Relaxed structures from a DFT study of In at the Σ5 (310)[001] symmetric tilt grain boundary in fcc Cu

They can include metastable forms and reference structures, such as a clean host or a free molecule. Learned potentials proposed many of the starting structures, and made any amorphous part.

A periodic cell (Cu159In), relaxed in r2SCAN with the first 24 atoms held:
160
Lattice="7.1513 5.6536 0 -7.1513 5.6536 0 0 0 23.2678" pbc="T T T"
Cu 0.894 0.896 0
Cu -4.469 4.713 0
Cu -0.894 4.713 0
Cu 2.682 4.714 0
Cu -2.682 6.549 0
Cu 0.894 6.549 0
Cu 4.47 6.549 0
Cu -0.894 10.367 0
Cu -2.681 3.13 1.147
Cu 0.894 3.131 1.147
Cu -2.682 8.784 1.147
Cu 0.894 8.784 1.147
Cu -0.894 1.404 1.563
Cu -4.469 7.059 1.563
Cu -0.894 7.058 1.563
Cu 2.682 7.058 1.563
Cu -0.894 1.404 21.704
Cu -4.469 7.059 21.704
Cu -0.894 7.058 21.704
Cu 2.682 7.058 21.704
Cu -2.681 3.13 22.12
Cu 0.894 3.131 22.12
Cu -2.682 8.784 22.12
Cu 0.894 8.784 22.12
Cu -6.256 5.357 2.094
Cu -2.681 5.357 2.095
Cu 0.893 5.357 2.094
Cu 4.47 5.357 2.093
Cu -4.468 3.697 2.699
Cu -0.894 3.697 2.7
Cu 2.682 3.697 2.699
Cu -0.892 9.351 2.699
Cu 0.894 1.956 3.284
Cu -2.681 7.609 3.285
Cu 0.895 7.609 3.284
Cu 4.47 7.608 3.284
Cu -4.467 5.932 3.823
Cu -0.893 5.932 3.822
Cu 2.682 5.933 3.818
Cu 6.26 5.933 3.818
Cu -2.68 4.241 4.383
Cu 0.893 4.242 4.381
Cu 4.471 4.241 4.376
Cu 0.898 9.896 4.38
Cu -0.894 2.542 4.961
Cu 2.683 2.543 4.96
Cu -0.89 8.196 4.959
Cu 2.687 8.196 4.961
Cu 0.896 0.843 5.525
Cu -2.68 6.495 5.528
Cu 0.895 6.497 5.525
Cu 4.471 6.493 5.523
Cu -4.461 4.808 6.083
Cu -0.896 4.808 6.083
Cu 2.686 4.808 6.072
Cu -0.891 10.462 6.073
Cu 0.891 3.109 6.639
Cu -2.679 8.764 6.636
Cu 0.903 8.763 6.639
Cu -2.679 3.108 6.651
Cu -0.9 1.406 7.221
Cu -4.462 7.065 7.223
Cu -0.894 7.066 7.223
Cu 2.696 7.06 7.221
Cu -6.252 5.371 7.772
Cu -2.677 5.375 7.801
Cu 0.897 5.371 7.771
Cu 4.474 5.365 7.788
Cu -4.457 3.69 8.333
Cu -0.897 3.691 8.333
Cu 2.687 3.699 8.311
Cu -0.889 9.352 8.312
Cu 0.886 1.953 8.882
Cu -2.677 7.639 8.906
Cu 0.91 7.607 8.882
Cu 4.474 7.596 8.923
Cu 2.684 5.938 9.508
Cu 6.264 5.937 9.508
Cu -4.484 5.952 9.511
Cu -0.869 5.953 9.511
Cu 0.893 4.263 10.022
Cu 0.905 9.917 10.023
Cu -2.677 4.206 10.065
Cu 4.475 4.26 10.075
Cu -0.867 2.492 10.48
Cu 2.613 2.572 10.464
Cu 2.664 8.146 10.48
Cu -0.815 8.226 10.465
Cu 0.911 0.94 11.633
Cu -4.51 4.687 11.632
Cu -0.841 4.687 11.631
Cu 2.661 4.788 11.632
Cu 0.887 6.593 11.632
Cu 4.474 6.601 11.632
In -2.677 6.651 11.633
Cu -0.863 10.442 11.632
Cu -0.866 2.493 12.788
Cu 2.616 2.573 12.803
Cu 2.667 8.147 12.787
Cu -0.815 8.227 12.804
Cu -2.675 4.206 13.199
Cu 0.895 4.262 13.242
Cu 4.476 4.26 13.189
Cu 0.906 9.917 13.242
Cu 2.685 5.937 13.758
Cu 6.264 5.937 13.759
Cu -4.484 5.952 13.755
Cu -0.869 5.952 13.754
Cu 4.476 7.596 14.342
Cu 0.889 1.954 14.384
Cu -2.675 7.641 14.36
Cu 0.912 7.608 14.384
Cu -4.456 3.691 14.934
Cu -0.896 3.691 14.934
Cu 2.687 3.699 14.955
Cu -0.889 9.353 14.956
Cu -6.25 5.371 15.494
Cu -2.677 5.376 15.465
Cu 0.897 5.371 15.493
Cu 4.475 5.366 15.478
Cu -0.898 1.406 16.045
Cu -4.461 7.065 16.043
Cu -0.893 7.065 16.043
Cu 2.696 7.059 16.046
Cu -2.677 3.109 16.615
Cu 0.893 3.11 16.627
Cu -2.677 8.765 16.631
Cu 0.904 8.763 16.627
Cu -4.461 4.808 17.184
Cu -0.896 4.809 17.184
Cu 2.685 4.809 17.195
Cu -0.891 10.463 17.195
Cu 0.898 0.844 17.74
Cu -2.678 6.495 17.737
Cu 0.897 6.497 17.74
Cu 4.474 6.494 17.742
Cu -0.894 2.543 18.306
Cu 2.683 2.542 18.307
Cu -0.89 8.196 18.307
Cu 2.687 8.197 18.306
Cu -2.68 4.241 18.884
Cu 0.893 4.242 18.886
Cu 4.472 4.242 18.891
Cu 0.898 9.896 18.886
Cu -4.467 5.932 19.445
Cu -0.893 5.932 19.445
Cu 2.682 5.933 19.448
Cu 6.26 5.933 19.449
Cu 0.895 1.956 19.982
Cu -2.68 7.609 19.981
Cu 0.896 7.61 19.982
Cu 4.471 7.609 19.983
Cu -4.468 3.697 20.569
Cu -0.895 3.697 20.568
Cu 2.681 3.697 20.568
Cu -0.892 9.351 20.569
Cu -6.255 5.358 21.172
Cu -2.68 5.358 21.172
Cu 0.894 5.358 21.172
Cu 4.471 5.358 21.173

A periodic cell (Cu159In), relaxed in r2SCAN with the first 24 atoms held:
160
Lattice="7.1513 5.6536 0 -7.1513 5.6536 0 0 0 23.2678" pbc="T T T"
Cu 0.894 0.896 0
Cu -4.469 4.713 0
Cu -0.894 4.713 0
Cu 2.682 4.714 0
Cu -2.682 6.549 0
Cu 0.894 6.549 0
Cu 4.47 6.549 0
Cu -0.894 10.367 0
Cu -2.681 3.13 1.147
Cu 0.894 3.131 1.147
Cu -2.682 8.784 1.147
Cu 0.894 8.784 1.147
Cu -0.894 1.404 1.563
Cu -4.469 7.059 1.563
Cu -0.894 7.058 1.563
Cu 2.682 7.058 1.563
Cu -0.894 1.404 21.704
Cu -4.469 7.059 21.704
Cu -0.894 7.058 21.704
Cu 2.682 7.058 21.704
Cu -2.681 3.13 22.12
Cu 0.894 3.131 22.12
Cu -2.682 8.784 22.12
Cu 0.894 8.784 22.12
Cu 4.47 5.35 2.091
Cu -6.256 5.351 2.09
Cu -2.681 5.352 2.091
Cu 0.893 5.351 2.091
Cu -4.469 3.687 2.696
Cu -0.893 3.687 2.696
Cu 2.682 3.686 2.699
Cu -0.893 9.339 2.698
Cu 0.895 1.941 3.279
Cu -2.681 7.594 3.281
Cu 0.893 7.594 3.279
Cu 4.47 7.594 3.276
Cu -4.467 5.915 3.817
Cu -0.894 5.915 3.817
Cu 2.682 5.913 3.813
Cu 6.261 5.913 3.812
Cu -2.681 4.217 4.373
Cu 0.894 4.22 4.372
Cu 4.471 4.216 4.375
Cu 0.897 9.874 4.372
Cu -0.894 2.515 4.949
Cu 2.686 8.17 4.949
Cu 2.687 2.516 4.956
Cu -0.895 8.17 4.955
Cu 0.897 0.811 5.514
Cu -2.68 6.464 5.52
Cu 0.894 6.465 5.514
Cu 4.471 6.463 5.504
Cu -4.459 4.77 6.071
Cu -0.898 4.77 6.071
Cu 2.687 4.772 6.069
Cu -0.894 10.426 6.068
Cu -2.679 3.064 6.637
Cu 0.89 3.072 6.621
Cu -2.679 8.722 6.647
Cu 0.902 8.727 6.62
Cu -0.904 1.369 7.202
Cu -4.459 7.019 7.211
Cu -0.899 7.02 7.21
Cu 2.698 7.024 7.201
Cu -6.248 5.323 7.755
Cu -2.678 5.313 7.783
Cu 0.889 5.323 7.757
Cu 4.472 5.342 7.768
Cu -4.451 3.64 8.324
Cu -0.905 3.638 8.325
Cu 2.666 3.635 8.308
Cu -0.871 9.29 8.306
Cu 0.882 1.917 8.849
Cu 0.912 7.571 8.847
Cu -2.678 7.516 8.932
Cu 4.472 7.567 8.938
Cu -4.479 5.885 9.482
Cu -0.878 5.885 9.483
Cu 2.619 5.939 9.489
Cu 6.324 5.939 9.486
Cu 0.884 4.197 10.014
Cu 0.91 9.852 10.011
Cu -2.679 4.209 10.097
In 4.474 4.176 10.259
Cu 2.558 2.407 10.494
Cu -0.863 2.483 10.499
Cu -0.761 8.062 10.492
Cu 2.655 8.138 10.498
Cu -4.511 4.778 11.623
Cu -0.846 4.776 11.624
Cu -2.679 6.589 11.623
Cu 2.514 4.855 11.689
Cu -0.716 10.514 11.688
Cu 0.933 1.019 11.811
Cu 0.865 6.668 11.8
Cu 4.473 6.661 11.763
Cu -0.892 2.569 12.802
Cu 2.717 2.609 12.79
Cu 2.691 8.221 12.801
Cu -0.916 8.262 12.789
Cu -2.678 4.29 13.175
Cu 4.476 4.356 13.19
Cu 0.861 4.276 13.287
Cu 0.938 9.929 13.287
Cu -4.44 6.002 13.729
Cu -0.915 6.001 13.729
Cu 2.667 6 13.788
Cu 6.282 6.001 13.79
Cu 0.918 1.997 14.359
Cu 0.881 7.65 14.358
Cu 4.475 7.647 14.36
Cu -2.676 7.673 14.361
Cu 2.696 3.744 14.948
Cu -0.899 9.397 14.947
Cu -4.442 3.731 14.952
Cu -0.913 3.731 14.952
Cu -6.236 5.414 15.495
Cu -2.677 5.412 15.467
Cu 0.881 5.414 15.495
Cu 4.474 5.414 15.486
Cu -4.456 7.1 16.042
Cu -0.898 7.1 16.041
Cu -0.885 1.448 16.052
Cu 2.681 7.101 16.052
Cu -2.678 3.137 16.632
Cu 0.898 3.142 16.617
Cu -2.678 8.799 16.63
Cu 0.897 8.795 16.617
Cu -4.46 4.837 17.191
Cu -0.898 4.837 17.192
Cu 2.681 4.841 17.191
Cu -0.888 10.494 17.19
Cu 0.902 0.871 17.743
Cu -2.679 6.521 17.74
Cu 0.892 6.524 17.743
Cu 4.473 6.521 17.743
Cu -0.889 2.566 18.311
Cu 2.683 2.568 18.307
Cu -0.892 8.221 18.307
Cu 2.681 8.219 18.31
Cu -2.68 4.261 18.89
Cu 0.893 4.261 18.885
Cu 4.471 4.263 18.888
Cu 0.897 9.915 18.885
Cu -4.467 5.949 19.448
Cu -0.894 5.949 19.449
Cu 2.681 5.948 19.448
Cu 6.261 5.949 19.448
Cu 0.897 1.969 19.984
Cu -2.681 7.623 19.982
Cu 0.894 7.623 19.984
Cu 4.471 7.622 19.982
Cu -4.47 3.708 20.572
Cu -0.894 3.708 20.572
Cu 2.681 3.708 20.571
Cu -0.894 9.362 20.571
Cu -6.256 5.363 21.172
Cu -2.681 5.363 21.173
Cu 0.895 5.363 21.172
Cu 4.471 5.363 21.173

A periodic cell (Cu159In), relaxed in r2SCAN with the first 24 atoms held:
160
Lattice="7.1513 5.6536 0 -7.1513 5.6536 0 0 0 23.2678" pbc="T T T"
Cu 0.894 0.896 0
Cu -4.469 4.713 0
Cu -0.894 4.713 0
Cu 2.682 4.714 0
Cu -2.682 6.549 0
Cu 0.894 6.549 0
Cu 4.47 6.549 0
Cu -0.894 10.367 0
Cu -2.681 3.13 1.147
Cu 0.894 3.131 1.147
Cu -2.682 8.784 1.147
Cu 0.894 8.784 1.147
Cu -0.894 1.404 1.563
Cu -4.469 7.059 1.563
Cu -0.894 7.058 1.563
Cu 2.682 7.058 1.563
Cu -0.894 1.404 21.704
Cu -4.469 7.059 21.704
Cu -0.894 7.058 21.704
Cu 2.682 7.058 21.704
Cu -2.681 3.13 22.12
Cu 0.894 3.131 22.12
Cu -2.682 8.784 22.12
Cu 0.894 8.784 22.12
Cu -6.254 5.355 2.086
Cu -2.678 5.354 2.093
Cu 0.891 5.354 2.093
Cu 4.467 5.355 2.086
Cu -4.465 3.693 2.694
Cu -0.893 3.691 2.699
Cu 2.679 3.693 2.694
Cu -0.893 9.348 2.688
Cu 0.893 1.948 3.278
Cu -2.68 7.602 3.279
Cu 0.893 7.602 3.279
Cu 4.471 7.602 3.278
Cu -4.465 5.924 3.812
Cu -0.893 5.923 3.822
Cu 2.68 5.923 3.812
Cu 6.259 5.925 3.806
Cu -2.676 4.228 4.379
Cu 0.891 4.228 4.378
Cu 4.47 4.234 4.36
Cu 0.897 9.887 4.36
Cu 2.682 2.529 4.946
Cu -0.891 8.19 4.943
Cu 2.687 8.183 4.946
Cu -0.892 2.525 4.96
Cu 0.894 0.825 5.508
Cu -2.68 6.481 5.517
Cu 0.896 6.481 5.517
Cu 4.472 6.478 5.508
Cu -4.464 4.786 6.062
Cu -0.891 4.78 6.081
Cu 2.683 4.787 6.061
Cu -0.891 10.455 6.055
Cu -2.683 3.074 6.642
Cu 0.901 3.075 6.642
Cu -2.682 8.761 6.609
Cu 0.9 8.761 6.609
Cu -0.89 1.383 7.223
Cu -4.474 7.04 7.198
Cu -0.89 7.044 7.185
Cu 2.693 7.04 7.199
Cu -2.693 5.324 7.764
Cu 0.912 5.325 7.764
Cu -6.242 5.368 7.765
Cu 4.461 5.369 7.766
Cu -0.89 3.621 8.318
Cu -4.47 3.676 8.323
Cu 2.691 3.676 8.323
Cu -0.889 9.364 8.283
Cu -2.701 7.591 8.809
Cu 0.921 7.591 8.809
Cu 0.93 1.93 8.937
Cu 4.441 7.584 8.937
Cu -0.889 5.814 9.401
Cu -4.426 5.939 9.522
Cu 2.646 5.939 9.522
Cu 6.262 5.963 9.502
Cu 4.461 4.324 10.023
Cu 0.912 9.978 10.023
Cu -2.699 4.203 10.074
Cu 0.918 4.202 10.074
Cu -0.89 2.514 10.488
Cu 2.767 2.509 10.489
Cu 2.604 8.162 10.489
In -0.889 8.072 10.588
Cu 0.938 0.976 11.615
Cu -4.491 4.74 11.642
Cu 2.713 4.738 11.641
Cu -0.89 4.779 11.614
Cu 4.432 6.629 11.613
Cu -0.889 10.511 11.66
Cu -2.763 6.524 11.875
Cu 0.984 6.522 11.871
Cu -0.889 2.517 12.784
Cu 2.677 2.537 12.802
Cu 2.699 8.191 12.802
Cu -0.889 8.221 12.99
Cu -2.673 4.242 13.209
Cu 0.896 4.242 13.208
Cu 4.482 4.266 13.243
Cu 0.893 9.921 13.245
Cu -4.479 5.947 13.759
Cu -0.89 5.936 13.765
Cu 2.7 5.946 13.758
Cu 6.261 5.959 13.788
Cu 0.896 1.962 14.364
Cu -2.714 7.613 14.404
Cu 0.938 7.613 14.403
Cu 4.478 7.616 14.364
Cu -0.889 3.689 14.94
Cu -4.459 3.701 14.954
Cu 2.679 3.701 14.953
Cu -0.891 9.391 15.028
Cu -6.244 5.384 15.502
Cu -2.678 5.37 15.483
Cu 0.899 5.37 15.482
Cu 4.465 5.383 15.502
Cu -0.89 7.073 16.041
Cu -0.889 1.413 16.059
Cu -4.477 7.065 16.062
Cu 2.697 7.064 16.062
Cu -2.675 3.112 16.629
Cu 0.894 3.112 16.629
Cu -2.689 8.771 16.645
Cu 0.907 8.771 16.645
Cu -4.461 4.812 17.2
Cu -0.891 4.813 17.186
Cu 2.678 4.812 17.2
Cu -0.891 10.478 17.225
Cu -2.677 6.499 17.741
Cu 0.895 6.5 17.741
Cu 0.897 0.847 17.757
Cu 4.473 6.5 17.756
Cu -0.892 2.547 18.315
Cu 2.68 2.546 18.318
Cu -0.892 8.2 18.311
Cu 2.687 8.2 18.317
Cu -2.677 4.246 18.891
Cu 0.892 4.245 18.891
Cu 4.468 4.246 18.899
Cu 0.899 9.899 18.899
Cu -0.893 5.935 19.447
Cu -4.464 5.935 19.453
Cu 2.679 5.935 19.453
Cu 6.259 5.938 19.464
Cu 0.895 1.958 19.989
Cu -2.679 7.611 19.984
Cu 0.894 7.611 19.984
Cu 4.471 7.612 19.988
Cu -4.467 3.7 20.574
Cu -0.894 3.7 20.573
Cu 2.68 3.7 20.574
Cu -0.894 9.353 20.573
Cu -6.253 5.358 21.177
Cu -2.678 5.359 21.175
Cu 0.893 5.359 21.175
Cu 4.469 5.358 21.177

A periodic cell (Cu159In), relaxed in r2SCAN with the first 24 atoms held:
160
Lattice="7.1513 5.6536 0 -7.1513 5.6536 0 0 0 23.2678" pbc="T T T"
Cu 0.894 0.896 0
Cu -4.469 4.713 0
Cu -0.894 4.713 0
Cu 2.682 4.714 0
Cu -2.682 6.549 0
Cu 0.894 6.549 0
Cu 4.47 6.549 0
Cu -0.894 10.367 0
Cu -2.681 3.13 1.147
Cu 0.894 3.131 1.147
Cu -2.682 8.784 1.147
Cu 0.894 8.784 1.147
Cu -0.894 1.404 1.563
Cu -4.469 7.059 1.563
Cu -0.894 7.058 1.563
Cu 2.682 7.058 1.563
Cu -0.894 1.404 21.704
Cu -4.469 7.059 21.704
Cu -0.894 7.058 21.704
Cu 2.682 7.058 21.704
Cu -2.681 3.13 22.12
Cu 0.894 3.131 22.12
Cu -2.682 8.784 22.12
Cu 0.894 8.784 22.12
Cu -6.254 5.358 2.089
Cu -2.677 5.356 2.095
Cu 0.891 5.356 2.095
Cu 4.467 5.358 2.088
Cu -4.464 3.697 2.696
Cu -0.893 3.692 2.703
Cu 2.678 3.697 2.696
Cu -0.893 9.356 2.688
Cu 0.892 1.952 3.283
Cu -2.682 7.611 3.28
Cu 0.895 7.61 3.279
Cu 4.472 7.606 3.284
Cu -4.462 5.932 3.816
Cu -0.892 5.931 3.822
Cu 2.679 5.932 3.815
Cu 6.258 5.933 3.814
Cu -2.673 4.234 4.384
Cu 0.888 4.234 4.383
Cu 4.465 4.247 4.362
Cu 0.902 9.901 4.363
Cu -0.891 8.21 4.938
Cu -0.892 2.53 4.97
Cu 2.678 2.54 4.953
Cu 2.691 8.193 4.953
Cu 0.903 0.836 5.524
Cu -2.677 6.497 5.515
Cu 0.893 6.496 5.515
Cu 4.465 6.489 5.525
Cu -4.452 4.803 6.069
Cu -0.891 4.793 6.089
Cu 2.671 4.803 6.069
Cu -0.89 10.472 6.062
Cu -2.688 8.785 6.606
Cu 0.907 8.784 6.607
Cu -2.679 3.087 6.658
Cu 0.895 3.088 6.659
Cu -0.89 1.386 7.235
Cu -4.452 7.064 7.218
Cu -0.89 7.092 7.171
Cu 2.671 7.063 7.219
Cu -6.218 5.37 7.779
Cu -2.684 5.359 7.771
Cu 0.902 5.36 7.772
Cu 4.438 5.371 7.778
Cu -0.89 3.621 8.343
Cu -4.446 3.699 8.339
Cu 2.666 3.701 8.338
Cu -0.889 9.397 8.289
Cu -2.683 7.723 8.848
Cu 0.901 7.723 8.849
Cu 0.941 1.908 8.946
Cu 4.429 7.562 8.946
Cu 6.261 5.936 9.481
Cu -4.375 5.954 9.537
Cu 2.595 5.954 9.537
In -0.891 6.003 9.673
Cu -2.704 4.118 10.116
Cu 0.923 4.119 10.114
Cu 4.443 4.348 10.066
Cu 0.927 10 10.067
Cu -0.891 2.44 10.507
Cu 2.777 2.514 10.51
Cu 2.593 8.169 10.511
Cu -0.892 8.402 10.504
Cu 0.973 0.971 11.617
Cu 4.395 6.625 11.616
Cu -4.446 4.761 11.659
Cu 2.667 4.76 11.658
Cu -0.891 10.553 11.659
Cu -0.889 4.604 11.754
Cu -2.682 6.586 11.848
Cu 0.903 6.586 11.852
Cu -0.888 2.427 12.817
Cu 2.685 2.527 12.811
Cu -0.89 8.209 12.799
Cu 2.691 8.184 12.811
Cu 4.478 4.255 13.207
Cu 0.895 9.909 13.207
Cu -2.692 4.22 13.262
Cu 0.916 4.218 13.261
Cu -4.465 5.943 13.766
Cu 2.685 5.944 13.766
Cu 6.262 5.915 13.824
Cu -0.891 5.953 13.765
Cu 0.906 1.939 14.379
Cu -2.674 7.612 14.366
Cu 0.896 7.613 14.365
Cu 4.468 7.593 14.379
Cu -0.89 3.682 14.939
Cu -4.475 3.689 14.96
Cu 2.695 3.689 14.96
Cu -0.89 9.334 14.961
Cu -6.246 5.36 15.495
Cu -2.676 5.37 15.491
Cu 0.896 5.37 15.491
Cu 4.467 5.36 15.495
Cu -0.89 1.407 16.062
Cu -4.462 7.057 16.055
Cu -0.89 7.057 16.054
Cu 2.681 7.057 16.054
Cu -2.679 3.106 16.628
Cu 0.898 3.106 16.628
Cu -2.677 8.754 16.635
Cu 0.896 8.755 16.635
Cu -4.466 4.804 17.199
Cu -0.892 4.801 17.19
Cu 2.682 4.803 17.198
Cu -0.891 10.458 17.197
Cu 0.898 0.839 17.747
Cu -2.677 6.49 17.748
Cu 0.895 6.49 17.747
Cu 4.471 6.492 17.747
Cu -0.892 2.54 18.313
Cu 2.683 2.539 18.313
Cu -0.892 8.192 18.316
Cu 2.684 8.193 18.313
Cu -2.679 4.238 18.891
Cu 0.894 4.238 18.891
Cu 4.472 4.24 18.891
Cu 0.895 9.893 18.891
Cu -4.468 5.93 19.452
Cu -0.893 5.928 19.451
Cu 2.682 5.93 19.451
Cu 6.259 5.931 19.451
Cu 0.895 1.953 19.986
Cu -2.68 7.607 19.985
Cu 0.896 7.607 19.985
Cu 4.471 7.607 19.985
Cu -4.469 3.696 20.572
Cu -0.894 3.696 20.573
Cu 2.682 3.697 20.571
Cu -0.894 9.351 20.572
Cu -6.256 5.357 21.175
Cu -2.68 5.357 21.175
Cu 0.895 5.357 21.175
Cu 4.47 5.357 21.174

A periodic cell (Cu159In), relaxed in r2SCAN with the first 24 atoms held:
160
Lattice="7.1513 5.6536 0 -7.1513 5.6536 0 0 0 23.2678" pbc="T T T"
Cu 0.894 0.896 0
Cu -4.469 4.713 0
Cu -0.894 4.713 0
Cu 2.682 4.714 0
Cu -2.682 6.549 0
Cu 0.894 6.549 0
Cu 4.47 6.549 0
Cu -0.894 10.367 0
Cu -2.681 3.13 1.147
Cu 0.894 3.131 1.147
Cu -2.682 8.784 1.147
Cu 0.894 8.784 1.147
Cu -0.894 1.404 1.563
Cu -4.469 7.059 1.563
Cu -0.894 7.058 1.563
Cu 2.682 7.058 1.563
Cu -0.894 1.404 21.704
Cu -4.469 7.059 21.704
Cu -0.894 7.058 21.704
Cu 2.682 7.058 21.704
Cu -2.681 3.13 22.12
Cu 0.894 3.131 22.12
Cu -2.682 8.784 22.12
Cu 0.894 8.784 22.12
Cu -6.256 5.355 2.09
Cu -2.68 5.356 2.09
Cu 0.893 5.356 2.091
Cu 4.469 5.355 2.09
Cu -4.47 3.696 2.694
Cu -0.893 3.699 2.688
Cu 2.683 3.696 2.695
Cu -0.893 9.349 2.697
Cu 0.897 1.953 3.273
Cu -2.678 7.606 3.282
Cu 0.891 7.606 3.282
Cu 4.467 7.607 3.273
Cu -4.461 5.929 3.811
Cu -0.893 5.927 3.82
Cu 2.677 5.929 3.812
Cu 6.259 5.931 3.809
Cu -2.677 4.234 4.37
Cu 0.891 4.234 4.371
Cu 4.471 4.239 4.374
Cu 0.896 9.893 4.373
Cu -0.892 2.542 4.936
Cu 2.688 2.537 4.951
Cu -0.892 8.193 4.959
Cu 2.68 8.191 4.95
Cu 0.905 0.842 5.497
Cu -2.674 6.484 5.523
Cu 0.888 6.483 5.523
Cu 4.463 6.496 5.498
Cu -4.453 4.8 6.06
Cu -0.892 4.787 6.082
Cu 2.672 4.8 6.061
Cu -0.89 10.466 6.062
Cu -2.681 3.098 6.634
Cu 0.898 3.098 6.634
Cu -2.68 8.755 6.63
Cu 0.898 8.755 6.629
Cu -0.89 1.433 7.168
Cu -0.891 7.037 7.215
Cu -4.453 7.053 7.209
Cu 2.673 7.053 7.208
Cu -6.228 5.381 7.727
Cu 4.448 5.381 7.727
Cu -2.673 5.345 7.794
Cu 0.89 5.344 7.794
Cu -4.456 3.683 8.301
Cu -0.89 3.671 8.348
Cu 2.677 3.683 8.302
Cu -0.889 9.324 8.283
Cu 0.926 1.957 8.909
Cu -2.664 7.582 8.883
Cu 0.884 7.581 8.881
Cu 4.446 7.611 8.909
Cu 6.263 5.971 9.326
Cu -4.45 5.948 9.517
Cu -0.891 5.909 9.53
Cu 2.67 5.947 9.515
Cu 4.459 4.238 9.926
Cu 0.916 9.891 9.925
Cu -2.705 4.22 10.091
Cu 0.924 4.221 10.091
Cu -0.89 2.477 10.478
Cu 2.756 2.538 10.473
Cu -0.888 8.134 10.467
Cu 2.615 8.19 10.472
Cu 1.058 1.129 11.637
Cu -0.89 4.714 11.632
Cu -4.548 4.76 11.632
Cu 2.769 4.761 11.63
Cu -2.684 6.548 11.629
Cu 0.901 6.548 11.631
Cu 4.316 6.779 11.633
In -0.886 10.595 11.632
Cu -0.887 2.479 12.79
Cu 2.761 2.54 12.795
Cu -0.891 8.133 12.799
Cu 2.618 8.191 12.794
Cu -2.703 4.219 13.173
Cu 0.926 4.22 13.171
Cu 4.459 4.242 13.338
Cu 0.917 9.893 13.34
Cu -4.448 5.946 13.749
Cu -0.89 5.907 13.736
Cu 2.67 5.946 13.749
Cu 6.262 5.973 13.939
Cu 0.929 1.958 14.356
Cu -2.661 7.583 14.385
Cu 0.885 7.582 14.382
Cu 4.448 7.611 14.356
Cu -0.888 3.671 14.92
Cu -4.455 3.683 14.964
Cu 2.678 3.684 14.964
Cu -0.89 9.326 14.982
Cu -2.67 5.344 15.471
Cu 0.893 5.345 15.471
Cu -6.228 5.382 15.538
Cu 4.45 5.382 15.538
Cu -0.889 1.433 16.097
Cu -0.889 7.037 16.05
Cu -4.452 7.053 16.058
Cu 2.673 7.053 16.056
Cu -2.679 3.098 16.632
Cu 0.901 3.099 16.632
Cu -2.679 8.757 16.636
Cu 0.899 8.757 16.636
Cu -4.454 4.8 17.206
Cu -0.89 4.788 17.185
Cu 2.672 4.801 17.207
Cu -0.892 10.466 17.204
Cu -2.671 6.485 17.742
Cu 0.891 6.485 17.742
Cu 0.906 0.843 17.767
Cu 4.464 6.496 17.768
Cu -0.891 2.542 18.331
Cu 2.687 2.538 18.316
Cu -0.892 8.193 18.308
Cu 2.68 8.191 18.315
Cu -2.676 4.235 18.895
Cu 0.893 4.236 18.896
Cu 4.47 4.24 18.893
Cu 0.896 9.893 18.893
Cu -0.892 5.928 19.447
Cu -4.461 5.93 19.455
Cu 2.677 5.929 19.456
Cu 6.259 5.93 19.457
Cu 0.899 1.954 19.993
Cu -2.677 7.607 19.984
Cu 0.892 7.607 19.984
Cu 4.468 7.608 19.993
Cu -4.47 3.696 20.573
Cu -0.894 3.699 20.579
Cu 2.682 3.696 20.573
Cu -0.894 9.349 20.571
Cu -6.255 5.356 21.176
Cu -2.679 5.357 21.176
Cu 0.894 5.357 21.177
Cu 4.47 5.356 21.176
